Relaxed crystal structures

BPO3F2 (Cc), relaxed in r2SCAN:
{"group": "Cc", "cell": {"a": 5.217, "b": 7.773, "c": 8.871, "beta": 117.6}, "sites": [["P", "4a", 0.772, 0.9635, 0.85], ["B", "4a", 0.8933, 0.8151, 0.1544], ["O", "4a", 0.9625, 0.8911, 0.0252], ["O", "4a", 0.9659, 0.0585, 0.7927], ["O", "4a", 0.0811, 0.6639, 0.2184], ["F", "4a", 0.568, 0.0945, 0.868], ["F", "4a", 0.6067, 0.7701, 0.0855]]}

B2P2O7F2 (C2), relaxed in r2SCAN:
{"group": "C2", "cell": {"a": 8.022, "b": 4.363, "c": 8.512, "beta": 94.29}, "sites": [["P", "4c", 0.1697, 0.367, 0.7464], ["B", "4c", 0.0024, 0.8794, 0.8526], ["O", "2a", 0, 0.014, 0], ["O", "4c", 0.1308, 0.6315, 0.8524], ["O", "4c", 0.0407, 0.1121, 0.7312], ["O", "4c", 0.3417, 0.2356, 0.7905], ["F", "4c", 0.1687, 0.4945, 0.578]]}

BeP2O4F4 (C2), relaxed in PBE0:
{"group": "C2", "cell": {"a": 8.097, "b": 5.487, "c": 8.405, "beta": 87.07}, "sites": [["Be", "2a", 0, 0, 0], ["P", "4c", 0.2168, 0.7129, 0.1919], ["O", "4c", 0.0634, 0.8313, 0.1424], ["O", "4c", 0.8514, 0.1712, 0.0694], ["F", "4c", 0.2843, 0.8573, 0.3306], ["F", "4c", 0.1699, 0.474, 0.277]]}

BeP2O4F4 (C2), relaxed in r2SCAN:
{"group": "C2", "cell": {"a": 8.193, "b": 4.997, "c": 7.563, "beta": 74.41}, "sites": [["Be", "2a", 0, 0, 0], ["P", "4c", 0.1708, 0.6968, 0.2199], ["O", "4c", 0.0251, 0.8158, 0.1668], ["O", "4c", 0.8364, 0.1869, 0.0793], ["F", "4c", 0.1928, 0.8418, 0.3914], ["F", "4c", 0.1194, 0.4179, 0.3014]]}

BPO4 (Pc), relaxed in PBE0:
{"group": "Pn", "cell": {"a": 6.218, "b": 4.557, "c": 4.498, "beta": 90.12}, "sites": [["P", "2a", 0.127, 0.8015, 0], ["B", "2a", 0.8772, 0.698, 0.4999], ["O", "2a", 0.0671, 0.7751, 0.328], ["O", "2a", 0.9285, 0.726, 0.8158], ["O", "2a", 0.1929, 0.1164, 0.9274], ["O", "2a", 0.8199, 0.3949, 0.432]]}

B2P2O7F2 (P1), relaxed in r2SCAN:
{"group": "P1", "cell": {"a": 4.588, "b": 4.471, "c": 8.544, "alpha": 90.98, "beta": 90.31, "gamma": 120.89}, "sites": [["O", "1a", 0, 0, 0], ["B", "1a", -0.0092, 0.8609, 0.8528], ["P", "1a", 0.3315, 0.5161, 0.7463], ["O", "1a", 0.2457, 0.7457, 0.8428], ["O", "1a", 0.0673, 0.1299, 0.7316], ["O", "1a", 0.664, 0.5536, 0.8007], ["F", "1a", 0.3706, 0.6399, 0.5769], ["B", "1a", 0.9156, 0.8658, 0.1484], ["P", "1a", 0.5816, 0.1885, 0.2563], ["O", "1a", 0.8057, 0.4905, 0.1524], ["O", "1a", 0.2073, 0.0685, 0.263], ["O", "1a", 0.627, 0.8831, 0.2185], ["F", "1a", 0.7068, 0.3125, 0.4256]]}

LiPO2F2 (C2/m), relaxed in r2SCAN:
{"group": "C2/m", "cell": {"a": 9.507, "b": 5.381, "c": 7.384, "beta": 108.47}, "sites": [["Li", "4g", 0, 0.2499, 0], ["P", "4i", 0.3065, 0, 0.2295], ["O", "4i", 0.1452, 0, 0.1232], ["O", "4i", 0.4156, 0, 0.1233], ["F", "8j", 0.3415, 0.2203, 0.3709]]}

B2P2O7F2 (P21212), relaxed in r2SCAN:
{"group": "P2_12_12", "cell": {"a": 7.996, "b": 7.131, "c": 5.987}, "sites": [["O", "2a", 0, 0, 0.1079], ["B", "4c", 0.941, 0.153, 0.9827], ["P", "4c", 0.2312, 0.1104, 0.7798], ["O", "4c", 0.0748, 0.226, 0.8249], ["O", "4c", 0.2049, 0.9043, 0.8369], ["O", "4c", 0.3902, 0.1872, 0.8817], ["F", "4c", 0.2623, 0.1166, 0.528]]}

BeP2O4F4 (I-42d), relaxed in r2SCAN:
{"group": "I-42d", "cell": {"a": 8.279, "c": 9.925}, "sites": [["Be", "4a", 0, 0, 0], ["P", "8d", 0.2113, 0.25, 0.125], ["O", "16e", 0.1223, 0.0993, 0.0954], ["F", "16e", 0.3302, 0.2138, 0.2401]]}

BeP2O4F4 (C2/c), relaxed in r2SCAN:
{"group": "C2/c", "cell": {"a": 14.956, "b": 4.849, "c": 8.374, "beta": 106.83}, "sites": [["Be", "4e", 0, 0.0553, 0.25], ["P", "8f", 0.1121, 0.2529, 0.0367], ["O", "8f", 0.0464, 0.2511, 0.1396], ["O", "8f", 0.0819, 0.1368, 0.8657], ["F", "8f", 0.1453, 0.5503, 0.0275], ["F", "8f", 0.2051, 1.1179, 0.1336]]}

BeP2O4F4 (C2/c), relaxed in r2SCAN:
{"group": "C2/c", "cell": {"a": 8.179, "b": 5.01, "c": 15.026, "beta": 106.49}, "sites": [["Be", "4e", 0, 0.1624, 0.25], ["P", "8f", 0.8328, 0.8603, 0.3612], ["O", "8f", 0.9782, 0.979, 0.3346], ["O", "8f", 0.1654, 0.3485, 0.2896], ["F", "8f", 0.8112, 0.007, 0.4471], ["F", "8f", 0.8857, 0.5832, 0.4032]]}
